Relaxed point defects in Y8Si11 (Imm2)

Each is one defect in a periodic cell, named by the atoms that it adds and removes. Nearby atoms may have rearranged, and its site needn't be the most stable one. Unless it was free, the lattice is the bulk crystal's, which may come from another functional.

One interstitial Be atom (BeSi44Y32), relaxed in r2SCAN with the lattice free:
77
Lattice="-12.6459 -7.6964 0.0019 16.8604 0.0011 -0.001 18.967 -3.8484 12.0542" pbc="T T T"
Y 0.003 -3.932 0.048
Y 12.71 -0.05 0.022
Y 16.858 -0.037 0.049
Y -4.209 -3.917 0.081
Y 4.282 -3.904 0.057
Y 8.459 -3.891 0.08
Be 14.81 -2.012 1.156
Si 6.344 -5.931 1.258
Si 2.149 -5.712 1.252
Si -6.293 -6.19 1.381
Si -2.07 -6.165 1.385
Si 10.589 -1.67 1.355
Si 6.343 -1.524 1.392
Si 6.351 -8.197 2.086
Si 2.122 -3.459 2.073
Si 2.092 -7.833 2.237
Si 10.565 -3.921 2.187
Si 14.766 -3.909 2.193
Si 6.352 -3.794 2.211
Y 0.064 -5.804 3.411
Y 4.248 -5.823 3.393
Y 8.425 -5.813 3.41
Y 12.664 -5.787 3.443
Y 8.471 -2.017 3.435
Y 12.688 -2.01 3.426
Y 4.274 -1.992 3.477
Y 16.824 -1.978 3.456
Si -2.064 -7.748 4.318
Si 10.568 -7.736 4.331
Si 6.335 -7.746 4.465
Si 6.366 -3.905 4.54
Si 10.562 -3.908 4.534
Si 14.77 -3.916 4.533
Si 18.998 -3.907 4.458
Si 2.139 -7.747 4.557
Si 10.56 -5.871 5.931
Si 14.777 -5.875 5.908
Si 18.99 -1.979 5.92
Si 10.569 -1.934 5.918
Si 23.218 -1.931 5.921
Si 6.349 -5.838 5.973
Si 19 -5.813 5.963
Si 14.773 -1.985 5.985
Y 4.25 -7.752 6.614
Y 8.464 -7.751 6.587
Y 12.676 -7.753 6.569
Y 16.872 -7.747 6.602
Y 8.467 -3.896 6.622
Y 12.661 -3.914 6.624
Y 16.89 -3.91 6.606
Y 21.104 -3.891 6.601
Y 6.348 -9.676 8.899
Y 10.562 -9.676 8.919
Y 14.781 -9.674 8.922
Y 18.996 -9.667 8.922
Y 10.569 -5.826 8.924
Y 14.772 -5.831 8.907
Y 19.009 -5.831 8.926
Y 23.199 -5.82 8.938
Si 12.673 -7.754 9.558
Si 8.459 -7.734 9.552
Si 16.885 -7.739 9.581
Si 21.109 -7.705 9.595
Si 16.889 -3.929 9.57
Si 21.094 -3.943 9.602
Si 25.321 -3.9 9.6
Si 29.537 -3.901 9.593
Si 8.444 -9.668 10.985
Si 21.116 -9.665 10.981
Si 16.872 -5.841 11.048
Si 29.548 -5.846 11.035
Si 12.66 -9.653 11.053
Si 16.888 -9.661 11.054
Si 25.324 -5.828 11.063
Si 21.086 -5.835 11.188
Y 27.442 -3.904 12.026
Y 23.18 -3.881 12.051
